Relaxed structures from a DFT study of the step PH3(g) → PH2* + H* (at the two atoms of one dimer (bare Si and bare Ge)) on clean Si(001)-2×1

They can include metastable forms, forms that only their symmetry keeps from distorting, and reference structures, such as a clean host or a free molecule. Many lattices were held, and may come from another functional. Learned potentials proposed many of the starting structures, and made any amorphous part.

A slab (1 Ge, 35 H, 1 P and 111 Si atoms), relaxed in r2SCAN+rVV10 with the first 64 atoms held:
148
Lattice="15.3748 0 0 0 15.3748 0 0 0 21" pbc="T T F"
H 1.922 0.789 4.75
H 5.766 0.789 4.75
H 9.609 0.789 4.75
H 13.453 0.789 4.75
H 1.922 3.055 4.75
H 5.766 3.055 4.75
H 9.609 3.055 4.75
H 13.453 3.055 4.75
H 1.922 4.633 4.75
H 5.766 4.633 4.75
H 9.609 4.633 4.75
H 13.453 4.633 4.75
H 1.922 6.899 4.75
H 5.766 6.899 4.75
H 9.609 6.899 4.75
H 13.453 6.899 4.75
H 1.922 8.476 4.75
H 5.766 8.476 4.75
H 9.609 8.476 4.75
H 13.453 8.476 4.75
H 1.922 10.742 4.75
H 5.766 10.742 4.75
H 9.609 10.742 4.75
H 13.453 10.742 4.75
H 1.922 12.32 4.75
H 5.766 12.32 4.75
H 9.609 12.32 4.75
H 13.453 12.32 4.75
H 1.922 14.586 4.75
H 5.766 14.586 4.75
H 9.609 14.586 4.75
H 13.453 14.586 4.75
Si 1.922 1.922 5.718
Si 5.766 1.922 5.718
Si 9.609 1.922 5.718
Si 13.453 1.922 5.718
Si 1.922 5.766 5.718
Si 5.766 5.766 5.718
Si 9.609 5.766 5.718
Si 13.453 5.766 5.718
Si 1.922 9.609 5.718
Si 5.766 9.609 5.718
Si 9.609 9.609 5.718
Si 13.453 9.609 5.718
Si 1.922 13.453 5.718
Si 5.766 13.453 5.718
Si 9.609 13.453 5.718
Si 13.453 13.453 5.718
Si 0 1.922 7.077
Si 3.844 1.922 7.077
Si 7.687 1.922 7.077
Si 11.531 1.922 7.077
Si 0 5.766 7.077
Si 3.844 5.766 7.077
Si 7.687 5.766 7.077
Si 11.531 5.766 7.077
Si 0 9.609 7.077
Si 3.844 9.609 7.077
Si 7.687 9.609 7.077
Si 11.531 9.609 7.077
Si 0 13.453 7.077
Si 3.844 13.453 7.077
Si 7.687 13.453 7.077
Si 11.531 13.453 7.077
Si 3.908 0 8.43
Si 7.674 0 8.435
Si 11.596 0 8.431
Si 15.359 0 8.436
Si 3.863 3.843 8.434
Si 7.631 3.844 8.436
Si 11.544 3.842 8.435
Si 15.315 3.842 8.428
Si 3.906 7.687 8.43
Si 7.662 7.687 8.428
Si 11.589 7.687 8.427
Si 15.358 7.687 8.434
Si 3.862 11.532 8.434
Si 7.63 11.531 8.436
Si 11.545 11.533 8.435
Si 15.314 11.533 8.428
Si 1.954 0 9.69
Si 9.644 -0.001 9.69
Si 1.893 3.843 9.687
Si 9.584 3.847 9.705
Si 1.953 7.687 9.689
Si 9.63 7.688 9.675
Si 1.892 11.531 9.687
Si 9.584 11.527 9.704
Si 5.794 0 9.888
Si 13.48 0 9.892
Si 5.74 3.845 9.891
Si 13.427 3.835 9.88
Si 5.788 7.688 9.89
Si 13.475 7.687 9.883
Si 5.739 11.53 9.89
Si 13.427 11.54 9.88
Si 1.921 1.923 11.014
Si 9.61 1.916 11.024
Si 1.923 5.765 11.013
Si 9.58 5.779 11.006
Si 1.922 9.61 11.014
Si 9.578 9.596 11.007
Si 1.921 13.452 11.014
Si 9.609 13.456 11.023
Si 5.763 1.92 11.296
Si 13.449 1.922 11.302
Si 5.772 5.764 11.299
Si 13.465 5.758 11.28
Si 5.77 9.612 11.296
Si 13.465 9.617 11.279
Si 5.763 13.455 11.296
Si 13.449 13.453 11.302
Si 3.736 1.818 12.549
Si 0.105 2.03 12.549
Si 0.108 5.653 12.547
Si 7.808 5.715 12.537
Si 11.424 5.783 12.498
Si 3.741 5.872 12.545
Si 3.74 9.505 12.544
Si 11.423 9.591 12.497
Si 0.107 9.719 12.547
Si 7.803 9.66 12.537
Si 0.106 13.344 12.549
Si 3.736 13.56 12.549
Si 11.424 1.797 12.566
Si 7.788 2.017 12.555
Si 7.788 13.357 12.554
Si 11.423 13.578 12.564
Si 0.987 -0.001 13.28
Si 8.681 0 13.302
Si 2.853 3.847 13.283
Si 10.494 3.799 13.282
Si 0.984 7.686 13.278
Si 2.853 11.53 13.282
Si 10.494 11.575 13.279
Si 8.288 7.688 13.741
Ge 10.734 7.687 13.789
Si 3.21 0.001 14.002
Si 10.909 -0.001 14.035
Si 0.627 3.842 14.01
Si 8.281 3.861 13.968
Si 3.209 7.689 13.997
Si 0.627 11.531 14.009
Si 8.281 11.512 13.966
H 11.334 7.689 15.204
H 6.17 7.598 15.485
P 7.54 7.538 15.875
H 7.622 8.942 16.104

A slab (1 Ge, 35 H, 1 P and 111 Si atoms), relaxed in rev-vdW-DF2 with the first 64 atoms held:
148
Lattice="15.3748 0 0 0 15.3748 0 0 0 21" pbc="T T F"
H 1.922 0.789 4.75
H 5.766 0.789 4.75
H 9.609 0.789 4.75
H 13.453 0.789 4.75
H 1.922 3.055 4.75
H 5.766 3.055 4.75
H 9.609 3.055 4.75
H 13.453 3.055 4.75
H 1.922 4.633 4.75
H 5.766 4.633 4.75
H 9.609 4.633 4.75
H 13.453 4.633 4.75
H 1.922 6.899 4.75
H 5.766 6.899 4.75
H 9.609 6.899 4.75
H 13.453 6.899 4.75
H 1.922 8.476 4.75
H 5.766 8.476 4.75
H 9.609 8.476 4.75
H 13.453 8.476 4.75
H 1.922 10.742 4.75
H 5.766 10.742 4.75
H 9.609 10.742 4.75
H 13.453 10.742 4.75
H 1.922 12.32 4.75
H 5.766 12.32 4.75
H 9.609 12.32 4.75
H 13.453 12.32 4.75
H 1.922 14.586 4.75
H 5.766 14.586 4.75
H 9.609 14.586 4.75
H 13.453 14.586 4.75
Si 1.922 1.922 5.718
Si 5.766 1.922 5.718
Si 9.609 1.922 5.718
Si 13.453 1.922 5.718
Si 1.922 5.766 5.718
Si 5.766 5.766 5.718
Si 9.609 5.766 5.718
Si 13.453 5.766 5.718
Si 1.922 9.609 5.718
Si 5.766 9.609 5.718
Si 9.609 9.609 5.718
Si 13.453 9.609 5.718
Si 1.922 13.453 5.718
Si 5.766 13.453 5.718
Si 9.609 13.453 5.718
Si 13.453 13.453 5.718
Si 0 1.922 7.077
Si 3.844 1.922 7.077
Si 7.687 1.922 7.077
Si 11.531 1.922 7.077
Si 0 5.766 7.077
Si 3.844 5.766 7.077
Si 7.687 5.766 7.077
Si 11.531 5.766 7.077
Si 0 9.609 7.077
Si 3.844 9.609 7.077
Si 7.687 9.609 7.077
Si 11.531 9.609 7.077
Si 0 13.453 7.077
Si 3.844 13.453 7.077
Si 7.687 13.453 7.077
Si 11.531 13.453 7.077
Si 3.908 0 8.443
Si 7.675 0 8.446
Si 11.597 0 8.443
Si 15.358 0 8.447
Si 3.863 3.843 8.445
Si 7.632 3.844 8.449
Si 11.545 3.842 8.446
Si 15.315 3.842 8.441
Si 3.906 7.687 8.442
Si 7.662 7.687 8.439
Si 11.589 7.687 8.439
Si 15.358 7.687 8.446
Si 3.862 11.532 8.444
Si 7.631 11.531 8.448
Si 11.545 11.533 8.445
Si 15.315 11.533 8.441
Si 1.953 0 9.713
Si 9.643 -0.001 9.715
Si 1.894 3.844 9.712
Si 9.587 3.846 9.73
Si 1.952 7.688 9.713
Si 9.63 7.688 9.699
Si 1.894 11.531 9.712
Si 9.586 11.527 9.728
Si 5.796 0 9.906
Si 13.481 0 9.912
Si 5.739 3.845 9.908
Si 13.426 3.834 9.899
Si 5.789 7.688 9.908
Si 13.475 7.687 9.902
Si 5.738 11.53 9.907
Si 13.426 11.54 9.899
Si 1.923 5.765 11.05
Si 9.582 5.779 11.041
Si 9.579 9.596 11.042
Si 1.92 13.452 11.049
Si 1.921 1.923 11.05
Si 9.609 1.916 11.061
Si 1.923 9.61 11.05
Si 9.608 13.456 11.059
Si 5.763 1.921 11.32
Si 13.448 1.921 11.329
Si 5.772 5.764 11.324
Si 13.467 5.758 11.306
Si 5.77 9.612 11.321
Si 13.466 9.617 11.306
Si 5.762 13.454 11.32
Si 13.448 13.453 11.33
Si 11.43 5.781 12.542
Si 11.428 9.592 12.542
Si 3.742 1.808 12.591
Si 11.429 1.785 12.611
Si 0.1 2.038 12.593
Si 7.78 2.027 12.597
Si 0.103 5.644 12.592
Si 7.803 5.704 12.576
Si 3.747 5.882 12.588
Si 3.747 9.496 12.587
Si 0.102 9.728 12.591
Si 7.799 9.671 12.576
Si 0.101 13.335 12.592
Si 7.78 13.346 12.596
Si 3.741 13.57 12.591
Si 11.427 13.588 12.609
Si 0.991 -0.001 13.326
Si 8.677 0 13.345
Si 2.854 3.847 13.327
Si 10.484 3.792 13.329
Si 0.986 7.686 13.324
Si 2.854 11.531 13.327
Si 10.484 11.581 13.327
Si 8.269 7.688 13.779
Ge 10.729 7.687 13.851
Si 3.231 0.002 14.091
Si 10.921 -0.001 14.121
Si 0.612 3.841 14.096
Si 8.255 3.863 14.058
Si 3.228 7.689 14.085
Si 0.612 11.531 14.095
Si 8.255 11.511 14.058
H 11.338 7.689 15.279
H 6.113 7.629 15.501
P 7.487 7.535 15.92
H 7.593 8.95 16.155

A slab (1 Ge, 35 H, 1 P and 111 Si atoms), relaxed in PBEsol with the first 64 atoms held:
148
Lattice="15.3748 0 0 0 15.3748 0 0 0 21" pbc="T T F"
H 1.922 0.789 4.75
H 5.766 0.789 4.75
H 9.609 0.789 4.75
H 13.453 0.789 4.75
H 1.922 3.055 4.75
H 5.766 3.055 4.75
H 9.609 3.055 4.75
H 13.453 3.055 4.75
H 1.922 4.633 4.75
H 5.766 4.633 4.75
H 9.609 4.633 4.75
H 13.453 4.633 4.75
H 1.922 6.899 4.75
H 5.766 6.899 4.75
H 9.609 6.899 4.75
H 13.453 6.899 4.75
H 1.922 8.476 4.75
H 5.766 8.476 4.75
H 9.609 8.476 4.75
H 13.453 8.476 4.75
H 1.922 10.742 4.75
H 5.766 10.742 4.75
H 9.609 10.742 4.75
H 13.453 10.742 4.75
H 1.922 12.32 4.75
H 5.766 12.32 4.75
H 9.609 12.32 4.75
H 13.453 12.32 4.75
H 1.922 14.586 4.75
H 5.766 14.586 4.75
H 9.609 14.586 4.75
H 13.453 14.586 4.75
Si 1.922 1.922 5.718
Si 5.766 1.922 5.718
Si 9.609 1.922 5.718
Si 13.453 1.922 5.718
Si 1.922 5.766 5.718
Si 5.766 5.766 5.718
Si 9.609 5.766 5.718
Si 13.453 5.766 5.718
Si 1.922 9.609 5.718
Si 5.766 9.609 5.718
Si 9.609 9.609 5.718
Si 13.453 9.609 5.718
Si 1.922 13.453 5.718
Si 5.766 13.453 5.718
Si 9.609 13.453 5.718
Si 13.453 13.453 5.718
Si 0 1.922 7.077
Si 3.844 1.922 7.077
Si 7.687 1.922 7.077
Si 11.531 1.922 7.077
Si 0 5.766 7.077
Si 3.844 5.766 7.077
Si 7.687 5.766 7.077
Si 11.531 5.766 7.077
Si 0 9.609 7.077
Si 3.844 9.609 7.077
Si 7.687 9.609 7.077
Si 11.531 9.609 7.077
Si 0 13.453 7.077
Si 3.844 13.453 7.077
Si 7.687 13.453 7.077
Si 11.531 13.453 7.077
Si 3.915 0 8.43
Si 7.676 0 8.434
Si 11.603 -0.001 8.431
Si 15.36 0 8.435
Si 3.862 3.843 8.433
Si 7.627 3.844 8.436
Si 11.544 3.842 8.435
Si 15.309 3.842 8.428
Si 3.912 7.687 8.43
Si 7.662 7.687 8.426
Si 11.594 7.687 8.427
Si 15.359 7.687 8.433
Si 3.862 11.532 8.432
Si 7.627 11.531 8.436
Si 11.544 11.533 8.434
Si 15.309 11.533 8.428
Si 1.957 0.001 9.687
Si 9.647 -0.001 9.69
Si 1.891 3.844 9.686
Si 9.582 3.845 9.707
Si 1.955 7.688 9.687
Si 9.631 7.687 9.672
Si 1.89 11.531 9.686
Si 9.583 11.527 9.704
Si 5.8 0 9.887
Si 13.486 0 9.893
Si 5.736 3.845 9.888
Si 13.423 3.835 9.881
Si 5.793 7.687 9.889
Si 13.479 7.687 9.883
Si 5.735 11.531 9.887
Si 13.423 11.539 9.881
Si 1.921 1.923 11.016
Si 9.609 1.915 11.029
Si 1.923 5.765 11.015
Si 9.58 5.779 11.008
Si 1.922 9.61 11.016
Si 9.579 9.595 11.007
Si 1.92 13.453 11.015
Si 9.607 13.456 11.027
Si 5.763 1.92 11.289
Si 13.449 1.921 11.299
Si 5.775 5.763 11.293
Si 13.469 5.759 11.277
Si 5.772 9.613 11.289
Si 13.468 9.616 11.276
Si 5.763 13.455 11.29
Si 13.448 13.453 11.3
Si 3.74 1.8 12.545
Si 0.102 2.045 12.547
Si 0.108 5.638 12.548
Si 7.805 5.7 12.536
Si 11.428 5.786 12.494
Si 3.746 5.889 12.539
Si 3.746 9.489 12.537
Si 11.427 9.586 12.494
Si 0.107 9.734 12.547
Si 7.801 9.675 12.532
Si 0.103 13.328 12.546
Si 3.739 13.578 12.545
Si 11.428 1.775 12.566
Si 7.783 2.034 12.553
Si 7.782 13.336 12.553
Si 11.426 13.596 12.565
Si 1.003 -0.001 13.233
Si 2.842 3.847 13.232
Si 10.472 3.789 13.229
Si 1.005 7.686 13.235
Si 2.843 11.531 13.231
Si 10.47 11.583 13.229
Si 8.689 15.373 13.255
Si 8.274 7.689 13.724
Ge 10.715 7.686 13.785
Si 3.212 0.001 14.028
Si 0.632 3.84 14.033
Si 8.276 3.862 13.996
Si 3.22 7.689 14.021
Si 0.633 11.531 14.031
Si 8.273 11.507 13.997
Si 10.901 15.373 14.061
H 11.314 7.688 15.21
H 6.148 7.657 15.449
P 7.525 7.562 15.865
H 7.631 8.985 16.055
